Relaxed point defects in Pb8Zr5Ti3O24 (Pm)

Each is one defect in a periodic cell, named by the atoms that it adds and removes. Nearby atoms may have rearranged, and its site needn't be the most stable one. Unless it was free, the lattice is the bulk crystal's, which may come from another functional.

One interstitial Al atom (AlO48Pb16Ti6Zr10, charge +3), loosely relaxed in r2SCAN:
81
Lattice="8.1863 -8.0968 -0.0082 -8.1863 -8.0968 0.0082 -8.0481 0 -8.4191" pbc="T T T"
Pb -7.862 -13.492 -8.366
Pb -8.077 -6.211 -8.389
Pb -7.887 -2.671 -8.416
Pb -12.102 -10.199 -8.226
Pb -3.86 -10.153 -8.189
Pb -12.083 -5.981 -8.218
Pb -3.853 -6.024 -8.184
O 0.407 -8.08 -6.958
O -9.892 -10.1 -6.752
O -1.718 -10.131 -6.759
O -11.967 -8.072 -6.823
O -3.73 -8.079 -6.797
O -3.802 -12.133 -6.697
O -9.901 -6.059 -6.728
O -1.712 -6.032 -6.72
O -3.802 -4.028 -6.699
O -5.683 -14.063 -6.598
O -7.725 -12.122 -6.579
O -7.843 -8.065 -6.627
O -5.635 -5.99 -6.557
O -7.732 -4.036 -6.598
O -5.67 -2.095 -6.579
O -5.625 -10.172 -6.528
Zr -13.988 -8.082 -6.382
Zr -9.941 -8.083 -6.35
Zr -5.849 -8.086 -6.376
Zr -1.692 -8.084 -6.447
Zr -9.947 -12.118 -6.336
Ti -5.819 -12.114 -6.295
Ti -5.829 -4.053 -6.308
Zr -9.938 -4.041 -6.334
O -5.718 -12.116 -4.484
O -5.732 -4.047 -4.5
O -1.682 -12.037 -4.369
O -9.878 -8.111 -4.371
O -1.513 -8.111 -4.445
O 2.413 -8.071 -4.419
O -1.633 -4.019 -4.37
O -5.791 -8.049 -4.339
Pb -4.153 -10.239 -4.128
Pb -4.184 -5.972 -4.105
Pb -4.206 -2.01 -4.056
Pb -4.17 -14.193 -4.034
Pb 0.21 -10.084 -3.999
Pb 0.242 -6.098 -3.987
Pb -7.981 -10.168 -3.944
Pb -7.919 -6.055 -3.902
O -1.729 -14.144 -2.467
O -5.847 -10.065 -2.477
O -5.848 -6.047 -2.475
O 0.377 -12.229 -2.408
O -3.937 -12.055 -2.377
O 2.294 -10.13 -2.417
O 0.396 -8.055 -2.429
O 4.203 -8.085 -2.361
O -1.536 -6.058 -2.408
O 2.323 -6.021 -2.402
O -3.943 -4.057 -2.385
O 0.397 -3.939 -2.4
O -1.667 -2.021 -2.413
O -1.498 -10.096 -2.342
Zr -10.164 -8.088 -2.296
Ti -5.786 -8.129 -2.283
O -3.905 -8.065 -2.325
Zr -1.862 -8.076 -2.277
Zr -1.919 -4.042 -2.254
Zr -1.9 -12.126 -2.249
O -7.856 -8.047 -2.199
Ti -5.92 -12.189 -2.096
Ti 2.231 -8.115 -2.064
Ti -5.935 -4.02 -2.096
Al -7.887 -8.069 -0.365
O -6.07 -8.092 -0.361
O 2.238 -12.162 -0.304
O -1.59 -8.064 -0.26
O 2.234 -8.099 -0.265
O 6.684 -8.068 -0.31
O 2.255 -3.981 -0.304
O -1.598 -12.096 -0.213
O -1.607 -4.083 -0.223
Pb -0.054 -9.961 -0.004

One interstitial Al atom (AlO48Pb16Ti6Zr10, charge +1), loosely relaxed in r2SCAN:
81
Lattice="8.1863 -8.0968 -0.0082 -8.1863 -8.0968 0.0082 -8.0481 0 -8.4191" pbc="T T T"
Pb -3.875 -10.095 -8.373
Pb -12.192 -5.059 -8.351
Pb -7.947 -14.165 -8.339
Pb -12.139 -10.593 -8.308
Pb -7.93 -10.286 -8.332
Pb -4.05 -6.152 -8.338
Pb -7.957 -2.145 -8.32
Pb -7.968 -6.025 -8.226
O -9.946 -10.163 -6.859
O -1.829 -10.147 -6.917
O -11.932 -8.002 -6.915
O -7.837 -8.274 -6.691
O 0.383 -8.338 -6.734
O -5.9 -6.015 -6.65
O -3.796 -4.22 -6.714
O -5.896 -14.026 -6.592
O -5.529 -10.212 -6.589
O -3.77 -7.861 -6.634
O -7.731 -3.879 -6.565
O -5.571 -2.132 -6.647
O -7.765 -11.896 -6.479
Zr -14.005 -8.069 -6.46
Zr -9.911 -8.139 -6.389
Zr -1.734 -8.093 -6.439
O -9.598 -6.071 -6.418
O -1.31 -6.076 -6.416
Zr -9.93 -12.174 -6.349
Zr -5.833 -8.137 -6.331
Zr -9.937 -4.054 -6.304
Ti -5.86 -4.062 -6.294
Ti -5.931 -12.13 -6.189
O -3.754 -12.287 -5.846
O 2.507 -8.108 -4.494
O -5.732 -4.028 -4.505
O -5.915 -12.121 -4.369
O -1.611 -11.739 -4.359
O -9.939 -8.361 -4.403
O -1.721 -8.38 -4.424
O -1.689 -3.8 -4.373
Pb -3.936 -10.446 -4.264
O -5.756 -8.071 -4.324
Pb -4.033 -14.166 -4.102
Pb -8.106 -10.2 -4.05
Pb 0.232 -10.16 -4.096
Pb -4.141 -1.93 -4.068
Pb -7.852 -6.135 -4.001
Pb 0.331 -6.064 -4.037
Pb -4.081 -6.108 -3.947
O -1.699 -14.171 -2.661
O -1.671 -6.066 -2.679
O 0.326 -12.201 -2.628
O -3.871 -12.107 -2.459
O -5.884 -5.987 -2.514
O -5.9 -10.144 -2.371
O 2.289 -10.086 -2.445
O 4.278 -8.164 -2.378
O -7.805 -8.028 -2.363
O 0.393 -7.976 -2.441
O 2.407 -6.065 -2.435
O 0.363 -4.145 -2.419
Ti -5.969 -8.299 -2.279
Zr -1.718 -8.118 -2.329
O -3.914 -4.047 -2.264
Ti -5.963 -12.213 -2.176
Zr -1.809 -12.161 -2.217
Zr -10.052 -8.089 -2.177
O -3.862 -7.97 -2.175
Ti -6.028 -4.066 -2.241
Zr -1.835 -4.078 -2.212
O -1.527 -2.031 -2.183
O -1.46 -10.126 -2.14
Ti 2.269 -8.124 -2.125
O 1.936 -12.133 -0.459
O -5.664 -8.12 -0.37
O 2.32 -4.079 -0.363
O 2.307 -8.067 -0.312
O -2.027 -7.86 -0.274
Al -3.863 -7.654 -0.333
O -1.576 -12.339 -0.198
O 6.425 -7.816 -0.213
O -1.618 -4.252 -0.18

One interstitial Al atom (AlO48Pb16Ti6Zr10, charge +2, atomic moments summing to 0.9 μB), loosely relaxed in r2SCAN:
81
Lattice="8.1863 -8.0968 -0.0082 -8.1863 -8.0968 0.0082 -8.0481 0 -8.4191" pbc="T T T"
Pb -7.837 -13.483 -8.372
Pb -8.095 -9.945 -8.417
Pb -8.071 -6.214 -8.382
Pb -7.876 -2.672 -8.398
Pb -12.134 -10.181 -8.239
Pb -3.875 -10.149 -8.198
Pb -12.121 -5.985 -8.232
Pb -3.871 -6.017 -8.19
O 0.394 -8.087 -6.939
O -9.894 -10.097 -6.775
O -1.737 -10.134 -6.772
O -11.971 -8.069 -6.812
O -3.74 -8.078 -6.8
O -3.805 -12.148 -6.708
O -9.874 -6.062 -6.712
O -1.736 -6.033 -6.701
O -3.809 -4.022 -6.708
O -5.696 -14.064 -6.605
O -7.725 -12.114 -6.585
O -7.841 -8.083 -6.64
O -5.647 -5.988 -6.564
O -7.73 -4.026 -6.586
O -5.679 -2.093 -6.583
O -5.628 -10.173 -6.544
Zr -13.995 -8.081 -6.368
Zr -9.946 -8.084 -6.353
Zr -5.846 -8.085 -6.374
Zr -1.7 -8.085 -6.439
Zr -9.949 -12.117 -6.345
Ti -5.815 -12.11 -6.294
Ti -5.824 -4.053 -6.298
Zr -9.945 -4.04 -6.336
O -5.728 -12.121 -4.491
O -1.527 -8.134 -4.451
O -5.734 -4.05 -4.493
O -1.674 -12.052 -4.378
O -9.854 -8.127 -4.378
O 2.39 -8.075 -4.412
O -1.654 -3.984 -4.385
O -5.809 -8.062 -4.347
Pb -4.126 -10.201 -4.07
Pb -4.131 -5.987 -4.068
Pb -4.142 -14.159 -4.001
Pb 0.242 -10.077 -3.974
Pb 0.283 -6.09 -3.961
Pb -4.168 -2.016 -4.019
Pb -7.964 -10.166 -3.934
Pb -7.917 -6.047 -3.905
O -1.756 -14.15 -2.503
O -5.842 -10.141 -2.464
O -1.593 -6.057 -2.453
O -5.817 -6.019 -2.457
O 0.355 -12.24 -2.406
O -3.913 -12.099 -2.393
O 2.293 -10.121 -2.423
O -3.865 -8.098 -2.399
O 0.381 -8.054 -2.44
O 4.217 -8.093 -2.369
O 2.321 -6.037 -2.42
O -3.918 -4.031 -2.4
O 0.359 -3.975 -2.416
O -1.689 -2.017 -2.418
O -1.523 -10.106 -2.348
Zr -10.143 -8.087 -2.29
Ti -5.808 -8.095 -2.283
Zr -1.859 -8.08 -2.286
Zr -1.883 -4.043 -2.252
Zr -1.873 -12.13 -2.245
O -7.896 -8.045 -2.174
Ti -5.912 -12.124 -2.105
Ti 2.242 -8.088 -2.078
Ti -5.913 -4.037 -2.109
O 2.247 -12.171 -0.301
Al -7.896 -8.068 -0.344
O -6.087 -8.089 -0.33
O -1.586 -8.052 -0.259
O 2.238 -8.09 -0.269
O 6.673 -8.054 -0.296
O 2.244 -3.973 -0.297
O -1.6 -12.12 -0.21
O -1.595 -4.096 -0.218

One interstitial Al atom (AlO48Pb16Ti6Zr10, charge +3), loosely relaxed in HSE06:
81
Lattice="8.1863 -8.0968 -0.0082 -8.1863 -8.0968 0.0082 -8.0481 0 -8.4191" pbc="T T T"
Pb -7.893 -13.483 -8.361
Pb -8.123 -9.952 -8.416
Pb -8.098 -6.221 -8.383
Pb -7.915 -2.678 -8.405
Pb -12.106 -10.207 -8.204
Pb -3.857 -10.156 -8.166
Pb -12.091 -5.974 -8.197
Pb -3.852 -6.02 -8.162
O 0.418 -8.08 -6.963
O -1.699 -10.136 -6.756
O -11.962 -8.071 -6.808
O -3.72 -8.076 -6.783
O -3.796 -12.135 -6.699
O -9.883 -10.099 -6.745
O -9.886 -6.059 -6.722
O -1.69 -6.025 -6.72
O -3.796 -4.026 -6.701
O -5.67 -14.061 -6.598
O -7.721 -12.127 -6.595
O -7.838 -8.071 -6.639
O -5.637 -5.987 -6.567
O -7.729 -4.025 -6.608
O -5.659 -2.097 -6.587
O -5.625 -10.174 -6.539
Zr -1.679 -8.083 -6.454
Zr -13.984 -8.082 -6.389
Zr -5.844 -8.085 -6.365
Zr -9.949 -12.115 -6.33
Ti -5.826 -12.115 -6.296
Zr -9.938 -8.082 -6.344
Ti -5.837 -4.052 -6.309
Zr -9.941 -4.043 -6.326
O -5.722 -12.11 -4.512
O -1.507 -8.106 -4.453
O -5.735 -4.048 -4.528
O -1.676 -12.048 -4.371
O -9.876 -8.108 -4.372
O 2.414 -8.071 -4.437
O -1.634 -4.013 -4.372
O -5.782 -8.048 -4.348
Pb -4.172 -10.24 -4.119
Pb -4.203 -5.972 -4.095
Pb -4.197 -14.205 -4.022
Pb 0.211 -10.084 -3.975
Pb 0.243 -6.106 -3.964
Pb -4.229 -2.001 -4.043
Pb -7.987 -10.175 -3.919
Pb -7.92 -6.049 -3.874
O -1.721 -14.14 -2.454
O -5.844 -10.056 -2.485
O -5.848 -6.046 -2.483
O 0.382 -12.222 -2.406
O -3.94 -12.058 -2.394
O 2.294 -10.133 -2.415
O 0.405 -8.057 -2.424
O 4.207 -8.084 -2.37
O -1.544 -6.059 -2.409
O 2.321 -6.015 -2.402
O -3.945 -4.054 -2.399
O 0.404 -3.945 -2.403
O -1.663 -2.025 -2.408
Zr -1.909 -12.127 -2.263
O -1.513 -10.094 -2.35
Zr -10.157 -8.086 -2.296
Ti -5.78 -8.134 -2.277
O -3.906 -8.066 -2.338
Zr -1.864 -8.076 -2.287
Zr -1.926 -4.041 -2.267
O -7.841 -8.047 -2.202
Ti -5.923 -12.187 -2.08
Ti 2.234 -8.117 -2.051
Ti -5.936 -4.025 -2.078
Al -7.885 -8.067 -0.369
O -6.06 -8.089 -0.378
O 2.239 -12.173 -0.319
O -1.587 -8.065 -0.272
O 2.24 -8.099 -0.277
O 6.686 -8.068 -0.316
O 2.253 -3.981 -0.321
O -1.599 -12.096 -0.222
O -1.606 -4.083 -0.232

One interstitial Al atom (AlO48Pb16Ti6Zr10, charge +1), relaxed in HSE06:
81
Lattice="8.1863 -8.0968 -0.0082 -8.1863 -8.0968 0.0082 -8.0481 0 -8.4191" pbc="T T T"
Pb -12.162 -5.066 -8.362
Pb -8.004 -14.17 -8.332
Pb -12.16 -10.592 -8.287
Pb -7.953 -10.296 -8.293
Pb -3.887 -10.137 -8.338
Pb -4.041 -6.158 -8.284
Pb -7.967 -2.161 -8.288
Pb -7.999 -6.007 -8.22
O -1.82 -10.152 -6.889
O -11.932 -8.044 -6.939
O -9.915 -10.163 -6.824
O 0.376 -8.297 -6.736
O -7.842 -8.248 -6.673
O -3.794 -4.187 -6.714
O -5.606 -2.14 -6.685
O -5.851 -14.018 -6.58
O -5.558 -10.212 -6.594
O -3.777 -7.892 -6.636
O -5.861 -6.013 -6.629
O -7.732 -3.911 -6.572
O -7.756 -11.941 -6.509
Zr -14.009 -8.063 -6.497
O -9.651 -6.066 -6.467
O -1.376 -6.074 -6.48
Zr -9.912 -8.133 -6.391
Zr -1.737 -8.1 -6.435
Zr -9.931 -12.171 -6.346
Zr -5.843 -8.139 -6.318
Zr -9.955 -4.057 -6.297
Ti -5.874 -4.063 -6.281
Ti -5.931 -12.144 -6.174
O -3.763 -12.234 -5.81
O 2.547 -8.124 -4.546
O -5.744 -3.998 -4.52
O -5.936 -12.095 -4.384
O -1.584 -11.786 -4.359
O -9.946 -8.316 -4.41
O -1.691 -8.326 -4.424
O -1.655 -3.84 -4.379
O -5.757 -8.064 -4.321
Pb -3.946 -10.469 -4.247
Pb -4.041 -14.193 -4.085
Pb 0.221 -10.174 -4.074
Pb -4.169 -1.887 -4.068
Pb -8.12 -10.201 -4.044
Pb -7.852 -6.135 -3.97
Pb 0.32 -6.08 -4.012
Pb -4.101 -6.123 -3.931
O -1.661 -14.172 -2.599
O 0.341 -12.174 -2.603
O -1.634 -6.069 -2.631
O -3.864 -12.116 -2.479
O 2.388 -6.059 -2.47
O -5.897 -5.958 -2.536
O -5.905 -10.133 -2.374
O 2.309 -10.066 -2.446
O 4.279 -8.13 -2.389
O -7.794 -8.042 -2.376
O 0.406 -7.986 -2.442
O 0.38 -4.131 -2.427
Ti -5.976 -8.322 -2.277
Zr -1.718 -8.121 -2.331
O -3.897 -4.076 -2.252
Ti -5.963 -12.226 -2.175
Zr -1.809 -12.156 -2.22
O -1.468 -10.123 -2.188
Zr -10.056 -8.095 -2.177
O -3.854 -7.962 -2.189
Ti -6.018 -4.059 -2.226
Zr -1.83 -4.075 -2.225
O -1.536 -2.032 -2.226
Ti 2.267 -8.125 -2.094
O 1.993 -12.137 -0.472
O -5.662 -8.121 -0.387
O 2.338 -4.085 -0.393
O 2.302 -8.045 -0.318
O -2.023 -7.884 -0.283
Al -3.859 -7.656 -0.35
O -1.582 -12.305 -0.206
O 6.437 -7.851 -0.219
O -1.578 -4.226 -0.202

One interstitial Al atom (AlO48Pb16Ti6Zr10, charge +2, atomic moments summing to 0.9 μB), relaxed in HSE06:
81
Lattice="8.1863 -8.0968 -0.0082 -8.1863 -8.0968 0.0082 -8.0481 0 -8.4191" pbc="T T T"
Pb -7.887 -13.475 -8.372
Pb -8.128 -9.944 -8.408
Pb -8.106 -6.225 -8.387
Pb -7.903 -2.68 -8.406
Pb -12.151 -10.178 -8.22
Pb -3.844 -10.172 -8.18
Pb -12.134 -5.996 -8.206
Pb -3.846 -6.003 -8.181
O 0.373 -8.082 -6.89
O -11.96 -8.069 -6.792
O -3.732 -8.073 -6.824
O -3.797 -12.153 -6.717
O -9.885 -10.096 -6.749
O -1.74 -10.142 -6.741
O -9.872 -6.063 -6.717
O -1.735 -6.02 -6.704
O -3.804 -4.012 -6.721
O -5.672 -14.06 -6.581
O -7.726 -12.119 -6.596
O -5.62 -10.179 -6.574
O -7.842 -8.081 -6.631
O -5.642 -5.982 -6.601
O -7.73 -4.021 -6.603
O -5.659 -2.096 -6.57
Zr -14.001 -8.082 -6.402
Zr -5.841 -8.084 -6.422
Zr -1.701 -8.082 -6.443
Zr -9.958 -12.11 -6.335
Ti -5.821 -12.108 -6.286
Zr -9.936 -8.082 -6.342
Zr -9.945 -4.05 -6.328
Ti -5.831 -4.062 -6.29
O -5.734 -12.109 -4.515
O -1.508 -8.106 -4.451
O -5.744 -4.043 -4.521
O -1.648 -12.074 -4.373
O -9.877 -8.107 -4.365
O -5.69 -8.055 -4.43
O 2.429 -8.068 -4.426
O -1.64 -3.985 -4.378
Pb -4.172 -10.13 -4.095
Pb -4.163 -6.105 -4.075
Pb -4.22 -2.011 -4.051
Pb -4.2 -14.207 -4.028
Pb 0.234 -10.095 -3.976
Pb 0.27 -6.113 -3.965
Pb -7.982 -10.184 -3.911
Pb -7.928 -6.05 -3.86
O -5.854 -10.112 -2.499
O 0.424 -8.054 -2.457
O -5.831 -6.023 -2.476
O -1.72 -14.139 -2.445
O 0.388 -12.233 -2.41
O -3.931 -12.066 -2.377
O -1.484 -10.104 -2.352
O 2.298 -10.13 -2.432
O -3.814 -8.062 -2.433
O 4.216 -8.078 -2.366
O -1.521 -6.052 -2.411
O 2.321 -6.008 -2.427
O -3.935 -4.037 -2.378
O 0.393 -3.947 -2.416
O -1.664 -2.024 -2.396
Zr -1.916 -12.122 -2.268
Zr -10.14 -8.087 -2.277
Ti -5.836 -8.123 -2.274
Zr -1.845 -8.08 -2.292
Zr -1.921 -4.046 -2.271
Ti -5.918 -12.156 -2.107
Ti 2.248 -8.126 -2.079
O -7.905 -8.04 -2.133
Ti -5.917 -4.051 -2.101
O 2.246 -12.196 -0.333
Al -7.904 -8.065 -0.306
O -1.575 -8.066 -0.263
O 2.231 -8.1 -0.302
O 6.657 -8.066 -0.274
O 2.247 -3.955 -0.339
O -1.605 -12.095 -0.225
O -6.101 -8.08 -0.246
O -1.601 -4.089 -0.231
